Relaxed structures: amorphous Ge36Si14Se50

A learned potential made each cell by melting and quenching, and DFT then relaxed it at 0 K.

A cell of the glass, with its volume free (36 Ge, 50 Se and 14 Si atoms), relaxed in r2SCAN+rVV10:
100
Lattice="13.8301 0 0 0 13.8301 0 0 0 13.8301" pbc="T T T"
Se 2.553 2.763 0.044
Se 0.026 6.048 0.051
Se 12.642 2.684 0.781
Ge 12.986 10.388 0.765
Se 9.399 1.833 0.863
Ge 1.894 4.834 0.942
Se 10.406 11.093 0.945
Se 2.004 9.291 0.976
Si 7.608 0.397 1.148
Ge 7.053 8.456 1.128
Ge 0.839 1.559 1.205
Se 5.711 1.537 1.271
Ge 6.821 11.097 1.387
Se 4.447 11.743 1.383
Se 12.366 8.467 2.259
Se 10.628 5.101 2.606
Ge 11.241 12.892 2.644
Se 13.663 12.033 2.669
Ge 2.735 7.627 2.819
Ge 5.276 7.737 2.844
Si 10.586 9.74 2.797
Se 5.542 5.219 2.931
Se 7.862 12.776 2.981
Ge 8.552 8.567 3.1
Ge 1.557 4.623 3.359
Ge 0.84 2.177 3.603
Si 9.201 6.409 3.843
Se 2.925 12.929 4.052
Si 7.362 5.131 4.498
Se 12.642 1.214 4.619
Se 8.115 2.948 4.572
Ge 3.699 4.743 4.65
Ge 0.124 6.163 4.604
Se 10.801 11.188 4.643
Ge 11.764 5.2 4.701
Se 2.447 9.313 4.692
Se 4.521 2.452 4.872
Ge 6.28 13.808 4.932
Ge 2.494 1.171 5.046
Ge 13.285 11.25 4.988
Ge 5.839 8.089 5.238
Ge 0.088 8.692 5.199
Se 7.735 9.527 5.168
Ge 4.743 11.684 5.192
Se 10.321 6.708 5.841
Ge 11.939 3.059 5.992
Se 6.65 6.081 6.406
Ge 3.693 8.125 6.488
Se 8.199 13.728 6.589
Si 8.368 2.143 6.721
Ge 1.064 5.371 6.727
Ge 3.602 5.602 7.048
Ge 1.333 1.038 7.241
Se 3.543 11.943 7.45
Ge 5.096 0.875 7.466
Se 0 3.228 7.559
Se 10.273 2.865 7.726
Se 0.38 8.867 7.689
Ge 0.224 12.506 7.786
Se 6.64 3.037 8.082
Se 11.675 13.267 8.072
Si 4.028 9.847 8.167
Se 6.348 9.883 8.346
Si 0.107 6.701 8.413
Se 10.511 9.505 8.417
Se 3.11 2.06 8.566
Se 11.844 6.152 9.118
Ge 9.222 11.239 9.606
Se 8.035 6.557 9.687
Se 5.895 13.69 9.74
Si 6.783 8.406 10.025
Se 1.562 6.077 10.065
Si 11.311 8.176 10.053
Si 6.602 1.99 10.202
Si 12.119 13.161 10.27
Si 3.386 9.355 10.372
Se 0.525 12.507 10.393
Ge 3.708 0.883 10.793
Se 4.839 7.619 10.909
Ge 1.404 8.178 11.126
Se 8.584 1.705 11.216
Se 12.131 1.406 11.301
Se 4.953 3.011 11.317
Se 13.04 9.192 11.291
Ge 0.941 0.971 11.525
Ge 9.412 7.529 11.471
Se 8.093 9.66 11.475
Se 10.786 11.855 11.506
Se 3.662 11.195 11.678
Se 10.644 4.534 12.496
Si 8.814 3.322 12.866
Se 7.382 12.66 13.282
Se 7.238 4.817 13.388
Si 1.727 7.47 13.384
Ge 4.924 13.632 13.5
Ge 4.322 9.795 13.609
Se 0.904 13.445 13.635
Ge 11.758 0.575 13.731
Ge 9.258 6.308 13.733
Se 3.6 6.197 13.777

A cell of the glass, with its volume free (36 Ge, 50 Se and 14 Si atoms), relaxed in r2SCAN+rVV10:
100
Lattice="14.0307 0 0 0 14.0307 0 0 0 14.0307" pbc="T T T"
Ge 1.608 4.8 0.112
Se 3.777 7.172 0.1
Ge 5.547 8.975 0.122
Si 1.446 0.461 0.371
Se 13.387 3.477 0.381
Se 6.258 0.852 0.894
Se 10.756 6.889 0.891
Si 4.066 1.109 1.406
Se 2.963 13.144 1.448
Si 7.128 2.882 1.6
Se 5.526 4.533 1.642
Se 12.948 12.609 1.636
Se 1.846 9.839 1.749
Se 9.528 10.189 1.741
Si 0.064 1.747 1.781
Ge 12.917 7.557 1.913
Ge 13.452 10.184 2.046
Ge 9.684 0.769 2.372
Ge 13.187 5.035 2.443
Si 9.683 8.062 2.496
Se 1.716 4.99 2.719
Ge 5.836 8.84 2.789
Ge 12.067 1.482 3.147
Se 7.674 7.107 3.182
Si 1.59 2.753 3.343
Se 3.794 2.065 3.48
Se 8.346 2.613 3.484
Ge 9.018 11.04 3.935
Se 4.073 7.92 4.094
Se 5.633 12.778 4.13
Se 12.242 3.694 4.303
Se 11.021 7.793 4.334
Ge 6.683 10.635 4.293
Ge 13.913 10.563 4.498
Ge 9.39 13.41 4.464
Se 13.183 0.105 4.778
Ge 8.601 5.473 5.065
Se 1.95 11.602 5.239
Se 6.266 4.365 5.548
Ge 0.512 2.788 5.637
Se 0.403 8.509 5.643
Ge 10.242 9.687 5.6
Ge 7.228 13.535 5.789
Ge 12.128 11.13 6.085
Ge 11.235 13.42 6.091
Ge 5.009 8.023 6.323
Se 1.057 5.179 6.377
Ge 7.083 2.052 6.524
Se 2.904 2.109 6.635
Ge 6.521 9.983 6.671
Se 9.495 2.615 6.81
Si 1.735 9.933 6.801
Se 11.909 6.575 7.157
Se 8.281 6.64 7.377
Ge 5.722 5.841 7.525
Ge 8.686 9.047 7.515
Ge 13.003 1.913 7.601
Ge 3.248 4.432 7.574
Se 4.056 12.927 7.55
Ge 6.32 12.17 7.834
Se 3.285 8.68 7.862
Ge 10.745 0.8 8.17
Si 13.637 5.499 8.157
Ge 12.776 10.43 8.31
Ge 10.139 4.523 8.546
Se 0.451 0.442 8.836
Si 2.33 1.692 8.838
Se 5.847 2.188 8.751
Se 0.991 10.838 8.819
Ge 12.424 8.069 8.978
Si 4.276 0.432 9.206
Se 12.754 3.732 9.303
Se 11.108 11.81 9.318
Se 0.436 6.995 9.634
Se 2.353 3.778 9.778
Se 8.622 13.9 10.008
Ge 6.796 4.993 10.098
Ge 9.014 8.744 10.111
Ge 6.798 12.212 10.365
Se 8.903 3.7 10.614
Se 10.963 7.493 10.738
Se 5.43 8.736 10.7
Ge 7.246 1.671 10.94
Ge 7.238 7.273 11.029
Se 4.84 13.647 11.198
Ge 3.449 7.387 11.431
Si 10.894 11.451 11.569
Se 8.921 10.391 11.893
Se 5.316 4.456 12.022
Se 2.251 9.567 11.979
Se 12.741 10.448 12.468
Se 0.583 13.669 12.488
Se 10.872 13.442 12.671
Si 12.838 12.538 13.413
Se 7.419 7.258 13.605
Se 2.925 2.128 13.709
Si 6.656 5.035 13.738
Se 0.134 7.064 13.76
Si 1.915 8.568 13.937
Se 8.498 3.698 13.994

A cell of the glass, with its volume free (36 Ge, 50 Se and 14 Si atoms), relaxed in r2SCAN+rVV10:
100
Lattice="13.8588 0 0 0 13.8588 0 0 0 13.8588" pbc="T T T"
Se 12.452 0.996 0.049
Se 13.711 8.102 0.078
Ge 0.727 11.291 0.271
Se 1.995 13.292 0.353
Se 4.857 2.578 0.464
Ge 2.583 3.897 0.453
Ge 5.683 8.802 0.469
Ge 5.786 6.397 0.582
Se 12.958 4.699 0.684
Si 7.955 5.447 0.856
Si 0.424 0.708 1.349
Ge 9.418 8.742 1.253
Se 9.986 6.399 1.388
Se 3.253 8.586 1.369
Ge 7.684 11.78 1.806
Se 10.216 12.164 1.884
Se 1.543 2.393 2.289
Ge 4.861 4.745 2.317
Se 10.04 1.884 2.522
Ge 7.213 9.358 2.495
Ge 13.515 11.034 2.54
Ge 3.178 11.061 2.516
Se 7.379 4.128 2.702
Ge 11.178 9.964 2.743
Se 6.713 13.698 2.892
Si 10.902 0.01 3.332
Se 13.315 13.433 3.254
Se 2.072 5.743 4.022
Ge 13.073 3.014 4.072
Se 12.716 7.617 4.104
Se 5.039 10.432 4.076
Se 3.22 13.595 4.088
Se 1.323 10.277 4.216
Se 5.36 6.62 4.305
Ge 7.875 6.104 4.431
Si 5.313 12.681 4.373
Ge 13.624 5.451 4.513
Se 4.557 2.914 4.785
Ge 9.033 2.031 4.861
Se 10.905 10.192 5.144
Se 10.751 4.02 5.266
Si 2.624 4.006 5.442
Ge 10.632 7.689 5.54
Se 10.513 13.848 5.519
Ge 2.324 12.049 5.749
Si 5.323 4.846 5.806
Ge 8.544 11.331 5.824
Se 0.939 2.556 5.873
Se 7.59 8.972 6.527
Se 5.983 12.958 6.51
Se 7.405 4.828 6.573
Ge 4.962 8.654 6.792
Se 0.62 13.027 6.991
Se 13.392 5.802 7.088
Ge 4.321 11.174 7.126
Se 3.583 5.044 7.27
Si 11.493 4.479 7.381
Se 2.005 8.737 7.602
Se 9.906 11.293 8.123
Se 12.155 2.407 8.174
Ge 10.988 7.86 8.257
Ge 0.113 10.223 8.362
Ge 2.164 0.521 8.585
Ge 8.754 9.094 8.662
Se 10.174 5.616 8.818
Ge 0.624 4.287 8.946
Se 5.218 7.749 9.1
Se 3.712 12.358 9.146
Si 2.993 8.023 9.542
Se 8.711 2.694 9.593
Se 7.248 13.275 9.654
Ge 13.004 8.287 9.82
Si 10.853 2.128 10.04
Si 9.37 12.544 10.008
Ge 1.613 11.418 10.064
Se 2.259 5.972 10.235
Se 11.224 13.779 10.507
Se 5.488 2.414 10.744
Ge 13.593 5.975 10.652
Se 1.079 13.655 10.704
Ge 7.357 9.486 10.792
Si 7.46 1.298 10.931
Ge 2.844 9.632 11.37
Se 11.385 3.586 11.709
Ge 8.93 11.067 11.806
Se 8.408 7.606 11.924
Ge 12.398 9.116 12.062
Ge 5.224 9.945 12.123
Se 1.368 2.974 12.181
Se 4.974 5.746 12.27
Si 5.878 3.701 12.629
Se 12.762 11.463 12.595
Ge 10.07 9.137 12.796
Se 8.157 4.049 12.91
Se 5.21 12.233 12.867
Ge 0.794 5.781 13.011
Se 8.185 0.87 13.064
Si 13.131 3.012 13.077
Ge 7.554 12.431 13.291
Si 1.838 9.261 13.526

A cell of the glass, with its volume free (36 Ge, 50 Se and 14 Si atoms), relaxed in r2SCAN+rVV10:
100
Lattice="13.9503 0 0 0 13.9503 0 0 0 13.9503" pbc="T T T"
Ge 6.652 1.953 0.361
Se 12.405 4.405 0.52
Se 13.63 8.038 1.128
Se 12.661 0.673 1.287
Se 9.875 12.094 1.346
Si 7.626 7.423 1.542
Ge 2.893 4.292 1.749
Ge 5.339 12.673 1.692
Si 1.817 7.651 1.862
Se 9.702 8.48 1.906
Se 13.627 11.76 1.978
Ge 1.618 2.291 2.141
Se 7.022 0.411 2.218
Ge 13.17 2.848 2.19
Se 5.217 3.792 2.201
Se 5.81 8.527 2.503
Se 8.15 5.538 2.687
Si 13.817 9.631 2.779
Se 9.841 2.413 2.933
Ge 11.532 13.006 2.92
Ge 9.105 10.65 3.097
Se 2.146 9.463 3.191
Ge 6.535 10.81 3.215
Se 2.113 5.928 3.295
Si 9.757 6.859 3.675
Se 3.462 13.05 3.7
Si 11.6 3.435 3.923
Se 11.792 5.769 3.912
Ge 2.945 1.426 3.976
Ge 5.014 2.718 4.352
Se 12.667 9.212 4.634
Ge 8.707 2.033 5.039
Ge 6.501 0.912 5.232
Se 13.337 0.416 5.25
Ge 10.437 10.294 5.301
Se 9.2 8.024 5.535
Ge 5.791 10.902 5.644
Se 4.821 4.641 5.807
Ge 1.528 1.156 5.92
Si 11.998 2.17 5.929
Se 8.65 4.392 5.89
Ge 4.613 13.141 5.908
Se 7.865 11.985 6.403
Se 10.208 0.915 6.512
Se 1.328 3.378 6.856
Ge 1.809 10.912 7.001
Si 6.627 4.015 7.059
Se 4.18 7.547 7.168
Ge 11.478 6.324 7.263
Se 0.586 7.696 7.273
Se 2.436 13.461 7.403
Se 6.601 1.834 7.599
Si 5.22 9.486 7.575
Si 13.225 2.954 7.819
Ge 9.418 5.018 8.221
Si 8.001 11.256 8.539
Se 11.093 8.502 8.566
Se 13.827 11.156 8.561
Se 3.789 10.827 8.749
Se 7.108 5.445 8.774
Si 13.437 8.964 8.753
Se 7.233 9.126 8.764
Ge 3.373 2.782 8.946
Se 13.037 4.994 9.008
Ge 2.459 7.659 9.028
Se 10.173 11.811 9.015
Se 13.23 1.188 9.221
Se 9.891 3.002 9.459
Ge 2.739 5.164 9.737
Se 6.654 12.62 9.897
Ge 1.505 1.605 10.178
Se 4.706 6.143 10.724
Ge 11.477 4.178 10.755
Si 11.312 8.117 10.863
Se 1.87 13.187 10.856
Se 13.584 8.28 10.988
Se 4.744 2.385 11.191
Ge 5.364 10.811 11.226
Si 10.029 11.738 11.302
Se 10.254 6.202 11.475
Si 7.999 12.783 11.842
Se 1.414 4.944 12.021
Se 8.176 1.028 12.099
Se 10.047 9.579 12.145
Ge 4.036 12.727 12.137
Se 11.715 13.099 12.113
Ge 0.801 2.596 12.286
Ge 5.633 4.48 12.295
Ge 12.291 2.769 12.687
Ge 4.487 1.008 13.213
Se 6.888 11.497 13.337
Ge 1.109 13.049 13.268
Ge 3.42 5.106 13.441
Se 7.017 7.288 13.353
Ge 13.216 11.345 13.362
Ge 10.556 1.003 13.628
Se 3.042 7.529 13.819
Se 2.833 11.443 13.8
Ge 2.093 1.303 13.929
Ge 5.257 8.984 13.931

A cell of the glass, with its volume free (36 Ge, 50 Se and 14 Si atoms), relaxed in r2SCAN+rVV10:
100
Lattice="13.9182 0 0 0 13.9182 0 0 0 13.9182" pbc="T T T"
Ge 4.045 0.074 0.31
Se 2.745 10.394 0.337
Si 3.69 7.013 0.604
Se 10.942 3.478 0.714
Se 4.82 5.008 0.806
Se 6.508 10.252 1.032
Ge 11.57 10.715 1.047
Se 12.075 6.889 1.194
Ge 10.7 12.988 1.327
Se 1.078 2.472 1.667
Si 0.301 7.011 1.92
Si 4.378 10.246 1.905
Ge 8.326 12.812 2.143
Se 4.02 8.087 2.63
Se 8.215 1.389 2.673
Si 10.132 2.606 2.695
Ge 11.886 8.836 2.792
Ge 4.049 13.905 2.806
Se 0.435 8.996 2.993
Se 8.366 7.654 3.142
Se 0.381 12.703 3.063
Ge 1.665 0.764 3.214
Ge 7.391 5.341 3.223
Se 1.004 5.342 3.314
Ge 12.06 13.517 3.262
Se 4.122 11.647 3.71
Ge 5.412 1.977 3.915
Se 9.35 11.094 3.948
Se 11.901 1.862 3.975
Se 9.582 4.308 4.132
Ge 10.765 6.675 4.07
Ge 13.011 5.412 4.804
Si 11.006 12.197 4.98
Se 3.301 3.379 5.117
Ge 1.212 1.988 5.33
Ge 4.408 6.572 5.39
Ge 7.697 8.095 5.572
Se 6.742 5.67 5.678
Se 5.069 8.956 5.692
Se 12.634 10.806 5.835
Se 6.975 11.775 6.066
Se 0.114 7.187 6.283
Se 5.877 1.35 6.402
Ge 13.877 3.825 6.568
Se 10.147 6.53 6.587
Se 10.287 13.637 6.628
Se 2.256 0.29 6.772
Si 3.726 1.983 6.879
Se 2.232 10.997 7.128
Si 8.727 12.236 7.442
Ge 12.034 7.493 7.605
Se 12.181 2.559 7.74
Ge 5.686 13.049 7.68
Ge 1.484 5.464 7.888
Ge 4.144 6.105 7.876
Ge 11.791 9.949 7.896
Ge 5.734 9.4 8.068
Ge 1.554 9.002 8.324
Se 9.429 10.213 8.295
Se 7.603 3.696 8.398
Ge 4.026 11.307 8.606
Se 3.383 3.161 8.811
Se 13.362 13.261 8.953
Se 7.693 13.535 9.059
Se 3.831 8.116 9.226
Si 6.172 5.309 9.279
Si 11.547 3.792 9.533
Ge 12.267 6.072 9.568
Se 7.453 7.174 9.74
Ge 12.889 11.112 9.842
Ge 9.211 3.926 10.106
Se 0.678 6.037 10.107
Ge 2.725 1.538 10.505
Ge 1.062 13.597 10.644
Se 1.022 9.968 10.665
Ge 2.751 11.807 10.753
Se 4.788 0.357 10.866
Si 8.938 6.096 11.135
Ge 8.614 12.05 11.079
Se 6.885 10.318 11.155
Se 5.436 4.382 11.262
Se 10.974 7.16 11.295
Se 12.514 3.156 11.527
Se 8.813 2.142 11.635
Ge 11.644 11.653 11.972
Se 2.269 2.999 12.295
Si 10.79 2.197 12.714
Se 4.761 7.842 12.691
Ge 5.774 1.418 12.938
Si 5.912 5.881 12.901
Se 10.156 10.108 13.013
Si 6.092 11.373 12.99
Si 3.816 11.941 12.961
Ge 0.068 13.681 12.963
Se 7.426 13.284 13.068
Ge 11.545 13.915 13.158
Se 8.168 6.117 13.305
Se 13.609 11.236 13.478
Ge 1.905 1.183 13.827
Se 1.515 6.777 13.898

A cell of the glass, with its volume free (36 Ge, 50 Se and 14 Si atoms), relaxed in r2SCAN+rVV10:
100
Lattice="13.9018 0 0 0 13.9018 0 0 0 13.9018" pbc="T T T"
Si 10.878 1.423 0.475
Ge 7.505 12.697 0.624
Se 1.87 4.784 0.706
Se 0.988 13.095 0.837
Se 12.975 2.113 0.962
Se 11.775 5.59 1.124
Se 3.82 1.306 1.238
Se 2.595 9.706 1.272
Se 5.437 11.902 1.425
Se 5.82 4.266 1.857
Ge 13.365 8.374 1.912
Se 8.35 6.721 2.263
Si 1.641 11.486 2.271
Ge 12.471 12.681 2.29
Se 9.715 1.264 2.478
Ge 12.607 3.823 2.591
Si 8.868 13.054 2.625
Ge 1.414 0.668 2.934
Si 10.527 6.242 2.922
Ge 1.144 4.36 3.047
Se 3.709 6.851 2.958
Ge 6.185 10.161 2.981
Ge 9.026 9.444 3.067
Ge 4.592 2.649 3.161
Ge 3.801 9.275 3.339
Se 13.684 10.574 3.311
Ge 1.174 6.847 3.396
Ge 7.031 5.23 3.645
Se 10.348 11.661 3.563
Se 11.541 8.117 3.734
Se 2.824 12.65 3.821
Se 13.165 0.311 4.174
Ge 10.71 4.228 4.259
Ge 2.398 2.677 4.478
Ge 7.368 13.456 4.521
Ge 8.331 3.423 4.773
Ge 6.375 1.801 4.859
Ge 5.056 6.228 4.975
Se 5.874 11.569 5.095
Se 8.649 8.965 5.478
Si 2.863 8.876 5.589
Ge 0.391 12.407 5.684
Se 1.156 7.395 5.761
Se 3.713 4.518 6.009
Se 4.917 8.161 6.376
Si 7.728 10.81 6.389
Se 8.727 12.884 6.441
Si 11.56 4.307 6.496
Se 13.8 3.88 6.645
Se 1.853 0.19 6.939
Se 2.489 10.668 6.944
Se 7.681 4.364 7.026
Ge 6.302 2.232 7.432
Se 12.43 12.617 7.444
Se 10.764 2.423 7.566
Se 11.024 6.228 7.622
Si 13.881 0.221 8.164
Si 12.976 2.44 8.286
Ge 4.514 4.003 8.382
Se 13.261 8.964 8.47
Se 7.277 10.132 8.47
Ge 5.339 11.69 8.799
Ge 7.872 0.755 8.888
Ge 1.647 9.542 8.902
Se 2.358 2.874 8.985
Ge 9.261 4.764 9.103
Ge 13.156 6.071 9.238
Ge 4.875 6.233 9.588
Se 10.067 13.53 9.623
Ge 7.386 6.65 9.773
Ge 3.355 8.198 10.111
Se 6.135 13.563 10.139
Se 10.32 9.875 10.164
Se 12.851 3.517 10.323
Se 0.457 13.649 10.402
Se 7.615 2.695 10.484
Ge 2.899 0.782 10.59
Si 12.361 9.039 10.605
Ge 1.22 11.3 10.648
Ge 4.604 10.266 10.773
Ge 1.397 4.061 11.007
Se 12.189 6.9 11.37
Ge 7.634 8.229 11.662
Si 9.487 13.502 11.757
Si 5.107 5.687 11.935
Se 2.111 7.569 12.021
Se 3.091 11.742 12.036
Se 13.468 10.388 12.1
Si 8.365 1.572 12.317
Se 4.725 3.432 12.305
Se 7.47 5.836 12.32
Se 8.112 11.666 12.347
Se 1.529 1.904 12.487
Ge 9.685 9.546 12.53
Se 5.625 9.144 12.761
Se 9.915 3.044 13.133
Se 11.247 13.363 13.248
Ge 4.019 7.2 13.512
Se 6.778 0.974 13.841
Si 3.054 2.991 13.828
